Relaxed surfaces of Ni2NbTe3 (P21/m)

Miller indices refer to the conventional cell with roughly a = 7.8 Å, b = 3.7 Å, c = 10.4 Å, beta = 109.3°. A slab's termination, or an adsorbate's site, needn't be the most stable one. Unless it was free, the lattice is the bulk crystal's, which may come from another functional.

A (10-1) slab (4 Nb, 8 Ni and 12 Te atoms), relaxed in r2SCAN+rVV10:
24
Lattice="3.7268 0 0 0 10.6656 0 0 0 25.5235" pbc="T T F"
Te 2.795 4.217 7.384
Te 0.932 7.722 7.384
Te 2.795 0.578 7.623
Ni 2.795 6.502 8.57
Nb 2.795 9.041 9.204
Ni 0.932 0.573 9.307
Ni 2.795 2.515 9.278
Nb 0.932 4.716 9.383
Ni 0.932 7.262 10.04
Te 0.932 2.509 10.962
Te 2.795 6.02 11.202
Te 0.932 9.549 11.208
Te 2.795 1.117 14.315
Te 0.932 4.646 14.321
Te 2.795 8.157 14.562
Ni 2.795 3.404 15.483
Nb 2.795 5.95 16.14
Ni 0.932 8.15 16.245
Ni 2.795 10.092 16.216
Nb 0.932 1.625 16.319
Ni 0.932 4.164 16.953
Te 0.932 10.088 17.901
Te 2.795 2.943 18.139
Te 0.932 6.449 18.14
